Relaxed structures: Fd-3m ScNi2(111) on C2/m Ni3Sn4(001)

5 cells of ScNi2(111) on 4 of Ni3Sn4(001), with [1-21] along [010]; the film is strained by +0.4% and −3.5% in the plane and +1.2% along its normal. The learned potential PET-MAD placed the film on the substrate, for up to three pairs of terminations. DFT then relaxed up to 6 Å on each side of the interface, with the rest of the substrate held and the rest of the film rigid, and the same atoms of each slab alone.

The interface (96 Ni, 30 Sc and 48 Sn atoms), relaxed in r2SCAN+rVV10:
174
Lattice="8.0812 0 0 -4.0406 12.1352 0 0 0 38.4" pbc="T T F"
Sn 2.02 2.15 6.5
Sn 6.061 2.15 6.5
Sn 0 8.218 6.5
Sn 4.04 8.218 6.5
Ni 0 0.564 6.588
Ni 4.04 0.564 6.588
Ni -2.021 6.631 6.588
Ni 2.02 6.631 6.588
Sn -0.002 5.04 6.96
Sn 4.039 5.04 6.96
Sn -2.022 11.107 6.96
Sn 2.019 11.107 6.96
Ni -0.001 2.737 8.009
Ni 4.039 2.737 8.009
Ni -2.022 8.804 8.009
Ni 2.019 8.804 8.009
Sn 0 0.365 9.035
Sn 4.041 0.365 9.035
Sn -2.02 6.432 9.035
Sn 2.021 6.432 9.035
Sn 2.019 3.193 9.558
Sn 6.06 3.193 9.558
Sn -0.001 9.261 9.558
Sn 4.04 9.261 9.558
Ni 0 4.867 9.725
Ni 4.041 4.867 9.725
Ni -2.02 10.935 9.725
Ni 2.021 10.935 9.725
Ni 2.02 5.277 11.358
Ni 6.061 5.277 11.358
Ni 0 11.344 11.358
Ni 4.041 11.344 11.358
Sn 2.02 0.915 11.473
Sn 6.061 0.915 11.473
Sn 0 6.983 11.473
Sn 4.041 6.983 11.473
Sn 0 3.708 12.105
Sn 4.041 3.708 12.105
Sn -2.02 9.775 12.105
Sn 2.02 9.775 12.105
Ni 0 1.363 13.046
Ni 4.041 1.363 13.046
Ni -2.02 7.43 13.046
Ni 2.02 7.43 13.046
Sn 2.02 5.085 13.988
Sn 6.061 5.085 13.988
Sn 0 11.153 13.988
Sn 4.041 11.153 13.988
Sn 2.02 1.81 14.619
Sn 6.061 1.81 14.619
Sn 0 7.878 14.619
Sn 4.041 7.878 14.619
Ni 0 3.517 14.735
Ni 4.041 3.517 14.735
Ni -2.02 9.584 14.735
Ni 2.02 9.584 14.735
Ni 2.024 3.946 16.382
Ni 6.066 3.913 16.409
Sn 0.003 5.593 16.445
Ni -0.01 10.011 16.402
Ni 4.052 10.005 16.421
Sn 4.059 5.59 16.455
Sn -2.027 11.682 16.507
Sn 2.022 11.67 16.495
Sn 0.045 2.378 17.071
Sn 4.005 2.372 17.052
Sn -2.025 8.43 17.102
Sn 2.035 8.43 17.058
Ni -2 6.023 17.994
Ni 2.033 6.046 17.973
Ni -4.011 12.127 18.064
Ni -0.044 12.122 18.051
Sn 0.037 9.793 19.088
Sn 4.041 9.826 19.143
Sn 6.078 3.716 19.215
Sn 2.028 3.842 19.228
Sn 6.045 0.556 19.489
Ni 0.068 2.125 19.526
Ni 3.977 2.121 19.486
Sn 0.028 6.532 19.471
Sn 4.054 6.512 19.484
Ni -1.996 8.138 19.628
Ni 2.055 8.227 19.555
Sn 2.02 0.267 19.827
Ni 4.148 3.697 21.301
Ni 0.094 8.488 21.318
Ni 4.15 8.477 21.337
Ni 2.133 2.402 21.363
Ni 0.11 3.706 21.353
Ni 6.175 4.975 21.437
Ni -1.911 9.8 21.369
Ni 0.096 11.033 21.351
Ni 4.195 11.031 21.465
Ni 4.184 1.196 21.575
Ni 2.124 7.196 21.64
Ni 0.116 1.229 21.663
Ni 6.183 0.022 21.832
Ni 4.145 6.027 21.842
Ni 0.127 6.095 21.83
Sc 2.103 9.691 22.387
Sc 6.137 2.554 22.541
Sc -1.896 7.397 22.635
Sc 2.139 4.763 22.71
Sc 2.189 0.053 22.863
Ni 3.483 2.487 23.423
Ni -0.534 9.759 23.37
Ni -0.578 4.776 23.504
Ni 3.512 7.437 23.527
Ni 3.599 12.099 23.582
Sc 0.753 2.451 23.911
Sc 4.808 9.744 23.852
Sc 4.934 0.008 23.999
Sc 4.889 4.889 23.98
Sc 0.848 7.367 23.961
Ni 2.869 1.256 25.424
Ni 4.895 2.458 25.413
Ni 2.859 3.678 25.424
Ni 0.846 4.885 25.428
Ni -1.174 6.108 25.436
Ni 2.862 6.109 25.442
Ni 4.896 7.329 25.449
Ni -1.184 8.54 25.4
Ni 0.855 9.746 25.403
Ni -1.173 10.955 25.416
Ni 0.863 0.033 25.508
Ni 6.911 1.244 25.468
Ni -1.184 3.657 25.491
Ni 2.866 8.547 25.5
Ni 2.874 10.945 25.5
Sc 4.896 0.036 26.92
Sc 0.855 2.463 26.92
Sc 4.896 4.89 26.92
Sc 0.855 7.317 26.92
Sc -3.185 9.745 26.92
Ni 2.22 0.035 27.44
Ni 6.261 2.462 27.44
Ni 2.22 4.889 27.44
Ni -1.82 7.316 27.44
Ni 2.22 9.743 27.44
Sc 7.621 0.036 27.908
Sc 3.58 2.463 27.908
Sc -0.46 4.89 27.908
Sc 3.58 7.317 27.908
Sc -0.46 9.744 27.908
Ni 3.577 0.034 29.444
Ni 1.564 1.242 29.439
Ni 5.603 1.251 29.439
Ni -0.463 2.461 29.444
Ni 1.562 3.678 29.439
Ni 5.605 3.669 29.439
Ni 3.577 4.888 29.444
Ni 1.564 6.096 29.439
Ni 5.603 6.105 29.439
Ni -0.463 7.315 29.444
Ni -2.477 8.523 29.439
Ni 1.562 8.532 29.439
Ni 3.577 9.742 29.444
Ni -2.479 10.959 29.439
Ni 1.564 10.95 29.439
Sc 7.622 0.033 30.828
Sc 3.581 2.46 30.828
Sc -0.459 4.887 30.828
Sc 3.581 7.314 30.828
Sc -0.459 9.741 30.828
Ni 4.945 0.032 31.408
Ni 0.905 2.459 31.408
Ni 4.945 4.886 31.408
Ni 0.905 7.313 31.408
Ni -3.136 9.74 31.408
Sc 2.284 0.031 31.947
Sc 6.324 2.458 31.947
Sc 2.284 4.885 31.947
Sc -1.757 7.312 31.947
Sc 2.284 9.739 31.947

The strained slab of Fd-3m ScNi2(111) alone (60 Ni and 30 Sc atoms), relaxed in r2SCAN+rVV10:
90
Lattice="8.0812 0 0 -4.0406 12.1352 0 0 0 24" pbc="T T F"
Ni 6.187 0.048 6.821
Ni 4.176 1.245 6.802
Ni 0.143 1.268 6.806
Ni 2.146 2.475 6.821
Ni 0.136 3.672 6.802
Ni 4.183 3.695 6.806
Ni 6.187 4.902 6.822
Ni 0.143 6.122 6.806
Ni 4.176 6.099 6.803
Ni 2.146 7.329 6.822
Ni 0.136 8.526 6.802
Ni 4.183 8.549 6.806
Ni -1.894 9.756 6.822
Ni 0.143 10.976 6.806
Ni 4.176 10.953 6.802
Sc 2.155 0.042 7.959
Sc 6.196 2.469 7.958
Sc 2.155 4.896 7.961
Sc -1.885 7.323 7.961
Sc 2.155 9.75 7.959
Ni 7.565 0.041 8.703
Ni 3.525 2.468 8.703
Ni -0.516 4.895 8.703
Ni 3.525 7.322 8.703
Ni -0.516 9.749 8.703
Sc 4.875 0.044 9.175
Sc 0.834 2.47 9.176
Sc 4.875 4.897 9.176
Sc 0.835 7.325 9.176
Sc -3.207 9.753 9.176
Ni 0.848 0.041 10.67
Ni 2.863 1.256 10.674
Ni 6.907 1.254 10.675
Ni 4.888 2.468 10.67
Ni -1.177 3.683 10.674
Ni 2.866 3.681 10.675
Ni 0.848 4.895 10.67
Ni -1.174 6.108 10.675
Ni 2.863 6.11 10.674
Ni 4.888 7.322 10.67
Ni -1.177 8.537 10.674
Ni 2.866 8.535 10.675
Ni 0.848 9.749 10.67
Ni -1.174 10.962 10.675
Ni 2.863 10.964 10.674
Sc 4.891 0.045 12.143
Sc 0.851 2.472 12.143
Sc 4.891 4.899 12.143
Sc 0.851 7.326 12.143
Sc -3.19 9.753 12.143
Ni 2.216 0.043 12.662
Ni 6.256 2.47 12.662
Ni 2.216 4.897 12.662
Ni -1.825 7.324 12.662
Ni 2.216 9.751 12.662
Sc 7.616 0.044 13.13
Sc 3.576 2.471 13.13
Sc -0.465 4.898 13.13
Sc 3.576 7.325 13.13
Sc -0.465 9.752 13.13
Ni 3.573 0.042 14.666
Ni 1.559 1.251 14.661
Ni 5.598 1.26 14.662
Ni -0.468 2.469 14.666
Ni 1.557 3.687 14.662
Ni 5.6 3.678 14.661
Ni 3.573 4.896 14.666
Ni 1.559 6.105 14.661
Ni 5.598 6.114 14.662
Ni -0.468 7.323 14.666
Ni -2.481 8.532 14.661
Ni 1.557 8.541 14.662
Ni 3.573 9.75 14.666
Ni -2.483 10.968 14.662
Ni 1.559 10.959 14.661
Sc 7.617 0.042 16.051
Sc 3.577 2.469 16.051
Sc -0.464 4.896 16.051
Sc 3.577 7.323 16.051
Sc -0.464 9.75 16.051
Ni 4.941 0.04 16.63
Ni 0.9 2.467 16.63
Ni 4.941 4.894 16.63
Ni 0.9 7.322 16.63
Ni -3.14 9.749 16.63
Sc 2.279 0.039 17.169
Sc 6.32 2.466 17.169
Sc 2.279 4.893 17.169
Sc -1.761 7.32 17.169
Sc 2.279 9.747 17.169

The interface (96 Ni, 30 Sc and 48 Sn atoms), relaxed in r2SCAN+rVV10:
174
Lattice="8.0812 0 0 -4.0406 12.1352 0 0 0 38.4" pbc="T T F"
Sn 2.02 2.15 6.594
Sn 6.061 2.15 6.594
Sn 0 8.218 6.594
Sn 4.04 8.218 6.594
Ni 0 0.564 6.682
Ni 4.04 0.564 6.682
Ni -2.021 6.631 6.682
Ni 2.02 6.631 6.682
Sn -0.002 5.04 7.054
Sn 4.039 5.04 7.054
Sn -2.022 11.107 7.054
Sn 2.019 11.107 7.054
Ni -0.001 2.737 8.103
Ni 4.039 2.737 8.103
Ni -2.022 8.804 8.103
Ni 2.019 8.804 8.103
Sn 0 0.365 9.129
Sn 4.041 0.365 9.129
Sn -2.02 6.432 9.129
Sn 2.021 6.432 9.129
Sn 2.019 3.193 9.652
Sn 6.06 3.193 9.652
Sn -0.001 9.261 9.652
Sn 4.04 9.261 9.652
Ni 0 4.867 9.819
Ni 4.041 4.867 9.819
Ni -2.02 10.935 9.819
Ni 2.021 10.935 9.819
Ni 2.02 5.277 11.452
Ni 6.061 5.277 11.452
Ni 0 11.344 11.452
Ni 4.041 11.344 11.452
Sn 2.02 0.915 11.567
Sn 6.061 0.915 11.567
Sn 0 6.983 11.567
Sn 4.041 6.983 11.567
Sn 0 3.708 12.199
Sn 4.041 3.708 12.199
Sn -2.02 9.775 12.199
Sn 2.02 9.775 12.199
Ni 0 1.363 13.14
Ni 4.041 1.363 13.14
Ni -2.02 7.43 13.14
Ni 2.02 7.43 13.14
Sn 2.02 5.085 14.082
Sn 6.061 5.085 14.082
Sn 0 11.153 14.082
Sn 4.041 11.153 14.082
Sn 2.02 1.81 14.713
Sn 6.061 1.81 14.713
Sn 0 7.878 14.713
Sn 4.041 7.878 14.713
Ni 0 3.517 14.829
Ni 4.041 3.517 14.829
Ni -2.02 9.584 14.829
Ni 2.02 9.584 14.829
Ni 2.016 3.906 16.363
Ni 6.067 3.91 16.514
Ni -0.019 9.989 16.496
Ni 4.069 9.998 16.516
Sn -0.067 5.595 16.605
Sn 4.093 5.589 16.6
Sn -2.002 11.674 16.601
Sn 2.04 11.662 16.595
Sn 2.018 8.415 17.034
Sn 4.139 2.329 17.233
Sn -0.072 2.341 17.258
Sn -2.029 8.427 17.291
Ni 2.001 6.051 17.985
Ni -3.973 12.091 18.177
Ni -0.009 12.086 18.156
Ni 6.051 6.039 18.275
Sn 2.072 3.709 18.834
Sn -0.021 9.751 19.307
Ni 1.998 8.072 19.404
Sn 3.929 9.749 19.363
Sn 6.076 3.776 19.464
Sn 6.095 0.064 19.647
Sn 2.079 0.736 19.712
Sn 3.91 6.481 19.688
Ni 4.126 2.173 19.831
Sn 0.098 6.471 19.757
Ni -0.07 2.124 19.905
Ni -2.1 8.232 19.862
Sc -2.187 10.645 21.466
Sc 1.769 3.723 21.561
Sc 6.029 6.09 21.581
Sc 1.786 8.832 21.649
Sc 5.947 1.718 21.789
Ni 3.175 11.081 21.828
Ni -0.749 3.784 21.901
Ni -0.763 8.53 21.915
Ni 3.233 1.331 21.974
Ni 3.222 6.173 22.051
Sc 0.633 1.177 22.508
Sc 4.555 8.438 22.499
Sc 0.525 11.287 22.514
Sc 4.44 3.886 22.569
Sc 0.63 6.237 22.733
Ni -1.45 9.807 23.919
Ni -3.48 11.009 23.877
Ni 2.58 0.105 23.985
Ni 6.639 0.134 23.958
Ni 4.58 1.37 24.034
Ni 2.566 2.54 23.988
Ni 6.643 2.598 24.046
Ni 0.56 3.76 23.974
Ni -1.452 4.97 23.973
Ni 4.608 6.19 24.033
Ni -1.45 7.407 23.986
Ni 2.595 7.429 24.025
Ni 0.556 8.643 24.003
Ni 2.577 9.872 23.962
Ni 2.575 4.979 24.054
Sc 0.575 1.327 25.463
Sc 4.613 3.748 25.512
Sc 4.614 8.629 25.464
Sc 0.571 11.034 25.468
Sc 0.573 6.191 25.575
Ni 5.978 1.317 25.983
Ni 1.919 3.74 25.995
Ni 5.991 6.176 25.983
Ni 1.933 8.641 25.99
Ni -2.132 11.009 25.952
Sc 3.284 1.308 26.503
Sc -0.744 3.746 26.505
Sc 3.311 6.195 26.501
Sc -0.756 8.622 26.495
Sc 3.293 11.045 26.489
Ni 1.285 0.111 27.967
Ni 5.325 0.118 27.966
Ni 7.339 1.328 27.966
Ni 1.284 2.545 27.966
Ni 5.326 2.538 27.967
Ni 3.299 3.755 27.966
Ni 1.285 4.965 27.967
Ni 5.325 4.972 27.966
Ni -0.742 6.182 27.966
Ni 1.284 7.399 27.966
Ni 5.326 7.392 27.967
Ni 3.299 8.609 27.966
Ni -2.756 9.826 27.966
Ni 1.285 9.819 27.967
Ni -0.742 11.036 27.966
Sc 3.31 1.327 29.478
Sc -0.731 3.754 29.478
Sc 3.31 6.181 29.478
Sc -0.731 8.608 29.478
Sc 3.31 11.035 29.478
Ni 0.624 1.328 29.916
Ni 4.665 3.755 29.916
Ni 0.624 6.182 29.916
Ni 4.665 8.609 29.916
Ni 0.624 11.036 29.916
Sc 6.03 1.326 30.669
Sc 1.99 3.753 30.669
Sc -2.051 6.18 30.669
Sc 1.99 8.607 30.669
Sc -2.051 11.034 30.669
Ni 4.006 0.128 31.821
Ni 8.044 0.096 31.819
Ni 2.002 1.323 31.816
Ni 4.003 2.523 31.819
Ni -0.035 2.555 31.821
Ni 6.043 3.75 31.816
Ni -0.037 4.95 31.819
Ni 4.006 4.982 31.821
Ni 2.002 6.177 31.816
Ni -0.035 7.409 31.821
Ni 4.003 7.377 31.819
Ni -2.039 8.604 31.816
Ni -0.037 9.804 31.819
Ni 4.006 9.836 31.821
Ni 2.002 11.031 31.816

The strained slab of Fd-3m ScNi2(111) alone (60 Ni and 30 Sc atoms), relaxed in r2SCAN+rVV10:
90
Lattice="8.0812 0 0 -4.0406 12.1352 0 0 0 24" pbc="T T F"
Sc 5.885 1.302 6.767
Sc 1.844 3.729 6.767
Sc 5.885 6.156 6.767
Sc 1.844 8.583 6.767
Sc -2.197 11.01 6.767
Ni 3.234 1.304 7.354
Ni -0.807 3.731 7.354
Ni 3.234 6.158 7.354
Ni -0.807 8.585 7.354
Ni 3.234 11.012 7.354
Sc 0.547 1.303 7.953
Sc 4.588 3.73 7.953
Sc 0.547 6.157 7.953
Sc 4.588 8.584 7.953
Sc 0.547 11.011 7.953
Ni 2.581 0.081 9.327
Ni 6.622 0.098 9.327
Ni 4.613 1.303 9.319
Ni 2.581 2.525 9.327
Ni 6.622 2.508 9.327
Ni 0.573 3.73 9.319
Ni 2.581 4.935 9.327
Ni -1.46 4.952 9.327
Ni 4.613 6.157 9.319
Ni -1.46 7.362 9.327
Ni 2.581 7.379 9.327
Ni 0.573 8.584 9.319
Ni -1.46 9.806 9.327
Ni 2.581 9.789 9.327
Ni -3.468 11.011 9.319
Sc 0.573 1.305 10.86
Sc 4.614 3.732 10.86
Sc 0.573 6.159 10.86
Sc 4.614 8.586 10.86
Sc 0.573 11.013 10.86
Ni 5.968 1.305 11.335
Ni 1.928 3.732 11.335
Ni 5.968 6.159 11.335
Ni 1.928 8.586 11.335
Ni -2.113 11.013 11.335
Sc 3.292 1.304 11.827
Sc -0.749 3.731 11.827
Sc 3.292 6.159 11.827
Sc -0.749 8.585 11.827
Sc 3.292 11.013 11.827
Ni 1.282 0.089 13.315
Ni 5.321 0.096 13.315
Ni 7.335 1.306 13.315
Ni 1.28 2.523 13.315
Ni 5.322 2.516 13.315
Ni 3.295 3.733 13.315
Ni 1.282 4.943 13.315
Ni 5.321 4.95 13.315
Ni -0.746 6.16 13.315
Ni 1.28 7.377 13.315
Ni 5.322 7.37 13.315
Ni 3.295 8.587 13.315
Ni -2.76 9.804 13.315
Ni 1.282 9.797 13.315
Ni -0.746 11.014 13.315
Sc 3.306 1.305 14.826
Sc -0.734 3.732 14.826
Sc 3.306 6.159 14.826
Sc -0.734 8.586 14.826
Sc 3.306 11.013 14.826
Ni 0.62 1.306 15.264
Ni 4.661 3.733 15.264
Ni 0.621 6.16 15.264
Ni 4.661 8.587 15.264
Ni 0.62 11.014 15.264
Sc 6.027 1.304 16.018
Sc 1.986 3.731 16.018
Sc 6.027 6.159 16.018
Sc 1.986 8.586 16.018
Sc -2.055 11.013 16.018
Ni 4.002 0.106 17.17
Ni 8.04 0.074 17.168
Ni 1.998 1.301 17.164
Ni -0.039 2.533 17.17
Ni 3.999 2.501 17.168
Ni 6.039 3.728 17.164
Ni -0.041 4.928 17.168
Ni 4.002 4.96 17.17
Ni 1.998 6.155 17.164
Ni -0.039 7.387 17.17
Ni 4 7.355 17.168
Ni -2.042 8.582 17.164
Ni -0.041 9.782 17.168
Ni 4.002 9.814 17.17
Ni 1.998 11.009 17.164

The interface (96 Ni, 30 Sc and 48 Sn atoms), relaxed in r2SCAN+rVV10:
174
Lattice="8.0812 0 0 -4.0406 12.1352 0 0 0 40.32" pbc="T T F"
Sn 2.02 2.15 7.139
Sn 6.061 2.15 7.139
Sn 0 8.218 7.139
Sn 4.04 8.218 7.139
Ni 0 0.564 7.227
Ni 4.04 0.564 7.227
Ni -2.021 6.631 7.227
Ni 2.02 6.631 7.227
Sn -0.002 5.04 7.599
Sn 4.039 5.04 7.599
Sn -2.022 11.107 7.599
Sn 2.019 11.107 7.599
Ni -0.001 2.737 8.648
Ni 4.039 2.737 8.648
Ni -2.022 8.804 8.648
Ni 2.019 8.804 8.648
Sn 0 0.365 9.674
Sn 4.041 0.365 9.674
Sn -2.02 6.432 9.674
Sn 2.021 6.432 9.674
Sn 2.019 3.193 10.197
Sn 6.06 3.193 10.197
Sn -0.001 9.261 10.197
Sn 4.04 9.261 10.197
Ni 0 4.867 10.364
Ni 4.041 4.867 10.364
Ni -2.02 10.935 10.364
Ni 2.021 10.935 10.364
Ni 2.02 5.277 11.997
Ni 6.061 5.277 11.997
Ni 0 11.344 11.997
Ni 4.041 11.344 11.997
Sn 2.02 0.915 12.112
Sn 6.061 0.915 12.112
Sn 0 6.983 12.112
Sn 4.041 6.983 12.112
Sn 0 3.708 12.744
Sn 4.041 3.708 12.744
Sn -2.02 9.775 12.744
Sn 2.02 9.775 12.744
Ni 0 1.363 13.685
Ni 4.041 1.363 13.685
Ni -2.02 7.43 13.685
Ni 2.02 7.43 13.685
Sn 2.02 5.085 14.627
Sn 6.061 5.085 14.627
Sn 0 11.153 14.627
Sn 4.041 11.153 14.627
Sn 2.02 1.81 15.258
Sn 6.061 1.81 15.258
Sn 0 7.878 15.258
Sn 4.041 7.878 15.258
Ni 0 3.517 15.374
Ni 4.041 3.517 15.374
Ni -2.02 9.584 15.374
Ni 2.02 9.584 15.374
Ni 2.089 3.942 17.008
Ni 6.044 3.888 17.021
Ni -0.038 9.962 17.024
Ni 4.062 9.968 17.046
Sn -2.017 11.643 17.137
Sn -0.093 5.59 17.246
Sn 4.167 5.639 17.293
Sn 2.03 11.681 17.306
Sn 1.969 8.353 17.499
Sn 0.05 2.325 17.582
Sn 4.095 2.229 17.695
Sn -2.027 8.423 17.956
Ni 2.003 6.076 18.561
Ni -0.074 12.033 18.722
Ni 0.153 0.055 18.764
Ni -2.016 6.072 19.095
Sn 6.06 3.454 19.627
Sn 2.435 3.902 19.578
Sn 3.595 9.923 19.609
Sn 0.081 9.751 19.766
Ni 1.953 8.017 19.889
Ni 0.312 2.401 19.984
Sn 2.373 0.86 20.404
Sn 0.25 5.849 20.563
Sn 4.195 7.375 20.888
Ni -1.286 7.863 21.134
Sn 7.694 0.441 21.306
Ni 4.041 2.933 21.349
Sc 4.882 0.238 21.706
Sc -2.372 10.197 21.792
Sc 5.577 5.134 21.903
Sc 1.327 3.134 22.123
Sc 1.383 8.156 22.119
Ni 5.43 7.823 23.247
Ni 1.403 0.483 23.297
Ni -0.614 6.608 23.258
Ni 3.399 1.74 23.37
Ni 5.432 2.92 23.391
Ni 3.419 4.167 23.41
Ni 1.378 5.446 23.436
Ni 3.433 6.584 23.38
Ni -0.655 9.05 23.377
Ni 7.472 1.788 23.507
Ni -0.633 4.225 23.546
Ni 3.433 9.006 23.51
Ni -0.65 11.431 23.486
Ni 3.367 11.419 23.479
Ni 1.352 10.264 23.577
Sc 5.419 0.561 24.813
Sc -2.655 10.232 24.816
Sc 5.414 5.426 24.857
Sc 1.398 2.942 24.98
Sc 1.375 7.809 24.966
Ni -1.315 7.776 25.295
Ni 2.711 0.575 25.368
Ni 6.754 2.965 25.406
Ni 2.743 5.403 25.359
Ni 2.767 10.243 25.43
Sc 0.061 0.508 25.869
Sc 4.123 2.974 25.858
Sc 0.048 5.387 25.907
Sc 4.113 7.825 25.894
Sc 0.052 10.265 25.924
Ni 4.114 0.544 27.346
Ni 0.061 7.817 27.345
Ni -1.951 9.028 27.335
Ni 2.092 1.75 27.383
Ni 6.13 1.753 27.38
Ni 0.067 2.965 27.375
Ni 2.096 4.183 27.373
Ni 6.127 4.183 27.378
Ni 4.109 5.393 27.358
Ni -1.955 6.61 27.355
Ni 2.088 6.602 27.369
Ni 2.092 9.034 27.392
Ni 4.114 10.242 27.389
Ni -1.951 11.459 27.356
Ni 2.092 11.461 27.382
Sc 0.071 0.537 28.868
Sc 4.112 2.964 28.868
Sc 0.071 5.391 28.868
Sc 4.112 7.818 28.868
Sc 0.071 10.245 28.868
Ni 5.474 0.538 29.348
Ni 1.433 2.965 29.348
Ni 5.474 5.392 29.348
Ni 1.433 7.819 29.348
Ni -2.607 10.246 29.348
Sc 2.798 0.536 29.876
Sc 6.838 2.963 29.876
Sc 2.798 5.39 29.876
Sc -1.243 7.817 29.876
Sc 2.798 10.245 29.876
Ni 6.835 0.534 31.315
Ni 0.776 1.751 31.311
Ni 4.822 1.754 31.311
Ni 2.795 2.961 31.315
Ni 0.781 4.181 31.311
Ni 4.817 4.178 31.311
Ni -1.246 5.388 31.315
Ni 0.776 6.605 31.311
Ni 4.822 6.608 31.311
Ni 2.795 7.815 31.315
Ni 0.781 9.035 31.311
Ni 4.817 9.032 31.311
Ni -1.246 10.242 31.315
Ni -3.259 11.462 31.311
Ni 0.776 11.459 31.311
Sc 2.815 0.536 32.853
Sc 6.856 2.963 32.853
Sc 2.815 5.39 32.853
Sc -1.225 7.817 32.853
Sc 2.815 10.245 32.853
Ni 0.128 0.541 33.21
Ni 4.168 2.969 33.21
Ni 0.127 5.396 33.21
Ni 4.168 7.823 33.21
Ni 0.128 10.25 33.21

The strained slab of Fd-3m ScNi2(111) alone (60 Ni and 30 Sc atoms), relaxed in r2SCAN+rVV10:
90
Lattice="8.0812 0 0 -4.0406 12.1352 0 0 0 25.6" pbc="T T F"
Sc 5.419 0.555 7.24
Sc 1.378 2.982 7.24
Sc 5.419 5.41 7.24
Sc 1.378 7.837 7.24
Sc -2.662 10.264 7.24
Ni 1.363 0.554 8.563
Ni 3.404 1.783 8.571
Ni 7.448 1.753 8.569
Ni 5.404 2.981 8.563
Ni -0.636 4.21 8.571
Ni 3.407 4.18 8.569
Ni 1.363 5.408 8.563
Ni -0.633 6.607 8.569
Ni 3.404 6.637 8.571
Ni 5.404 7.835 8.563
Ni 3.407 9.034 8.569
Ni -0.636 9.064 8.571
Ni 1.363 10.262 8.563
Ni -0.633 11.461 8.569
Ni 3.404 11.491 8.571
Sc 5.423 0.556 10.082
Sc 1.382 2.983 10.082
Sc 5.423 5.41 10.082
Sc 1.382 7.837 10.082
Sc -2.658 10.264 10.082
Ni 2.737 0.555 10.518
Ni 6.777 2.982 10.518
Ni 2.737 5.409 10.518
Ni -1.304 7.836 10.518
Ni 2.737 10.263 10.518
Sc 0.061 0.556 11.064
Sc 4.102 2.983 11.064
Sc 0.061 5.41 11.064
Sc 4.102 7.837 11.064
Sc 0.061 10.264 11.064
Ni 4.102 0.556 12.525
Ni 2.086 1.767 12.526
Ni 6.127 1.773 12.526
Ni 0.062 2.984 12.525
Ni 2.087 4.2 12.526
Ni 6.126 4.194 12.526
Ni 4.102 5.411 12.525
Ni -1.954 6.627 12.526
Ni 2.086 6.621 12.526
Ni 0.062 7.838 12.525
Ni -1.955 9.048 12.526
Ni 2.087 9.054 12.526
Ni 4.102 10.265 12.525
Ni -1.954 11.481 12.526
Ni 2.086 11.475 12.526
Sc 0.069 0.556 14.027
Sc 4.109 2.983 14.027
Sc 0.069 5.41 14.027
Sc 4.109 7.838 14.027
Sc 0.069 10.265 14.027
Ni 5.471 0.558 14.507
Ni 1.431 2.985 14.507
Ni 5.471 5.412 14.507
Ni 1.431 7.839 14.507
Ni -2.61 10.266 14.507
Sc 2.795 0.556 15.035
Sc 6.836 2.983 15.035
Sc 2.795 5.41 15.035
Sc -1.245 7.837 15.035
Sc 2.795 10.264 15.035
Ni 6.833 0.554 16.474
Ni 0.773 1.771 16.47
Ni 4.819 1.774 16.47
Ni 2.792 2.981 16.474
Ni 0.779 4.201 16.47
Ni 4.814 4.198 16.47
Ni -1.248 5.408 16.474
Ni 0.773 6.625 16.47
Ni 4.819 6.628 16.47
Ni 2.792 7.835 16.474
Ni 0.779 9.055 16.47
Ni 4.814 9.052 16.47
Ni -1.248 10.262 16.474
Ni -3.262 11.482 16.47
Ni 0.773 11.479 16.47
Sc 2.813 0.556 18.013
Sc 6.853 2.983 18.013
Sc 2.813 5.41 18.013
Sc -1.228 7.837 18.013
Sc 2.813 10.264 18.013
Ni 0.125 0.561 18.369
Ni 4.166 2.988 18.369
Ni 0.125 5.415 18.369
Ni 4.166 7.842 18.369
Ni 0.125 10.269 18.369
